Relaxed surfaces of AuAgSc2O4 (P2/m)

Miller indices refer to the conventional cell with roughly a = 6.4 Å, b = 3.2 Å, c = 5.5 Å, beta = 106.6°. A slab's termination, or an adsorbate's site, needn't be the most stable one. Unless it was free, the lattice is the bulk crystal's, which may come from another functional.

A (001) slab (3 Ag, 3 Au, 12 O and 6 Sc atoms), relaxed in r2SCAN+rVV10 with the first 8 atoms held:
24
Lattice="3.2027 0 0 0 6.4211 0 0 0 29.3467" pbc="T T F"
O 0 5.118 12.755
Au 0 3.172 13.327
Sc 1.601 6.382 13.327
O 0 1.226 13.899
O 1.601 5.963 15.366
Sc 0 0.754 15.979
Ag 1.601 3.965 15.979
O 1.601 1.966 16.592
O 0 3.476 7.572
Au 0 1.539 8.133
Sc 1.601 4.554 8.136
O 0 5.968 8.537
O 1.601 4.384 10.124
Ag 1.601 2.391 10.735
Sc 0 5.652 10.651
O 1.601 0.388 11.294
O 0 0.28 18.053
Au 0 4.754 18.579
Sc 1.601 1.503 18.651
O 0 2.812 19.141
O 1.601 1.201 20.711
Ag 1.601 5.58 21.126
Sc 0 2.593 21.188
O 1.601 3.621 21.791

A (11-1) slab (4 Ag, 4 Au, 16 O and 8 Sc atoms), relaxed in r2SCAN+rVV10:
32
Lattice="6.3963 0 0 -3.1957 6.4246 0 0 0 24.0547" pbc="T T F"
O 1.586 2.778 7.538
O 4.808 2.695 7.571
Au 4.82 0.77 8.142
Sc 3.198 3.76 8.144
Ag 1.577 0.799 8.177
Sc -0.005 3.809 8.153
O -1.626 5.167 8.578
O 1.621 5.22 8.585
O 0.005 3.633 10.157
O 3.18 3.558 10.172
Au 3.186 1.614 10.75
Sc -1.61 4.9 10.665
Sc 1.594 4.919 10.66
Ag -0.004 1.627 10.759
O 3.184 6.043 11.33
O -0.004 6.099 11.326
O 1.583 4.32 12.729
O -1.606 4.376 12.724
Au 1.589 2.38 13.305
Ag 4.778 2.367 13.296
Sc -0.016 5.5 13.395
Sc 3.189 5.519 13.39
O 1.594 0.436 13.883
O 4.769 0.362 13.898
O -0.042 5.199 15.47
O 3.205 5.252 15.476
Sc 1.577 0.234 15.911
Sc 4.779 0.185 15.901
Au -0.046 3.224 15.913
Ag 3.198 3.196 15.878
O 3.189 1.216 16.517
O -0.033 1.3 16.483
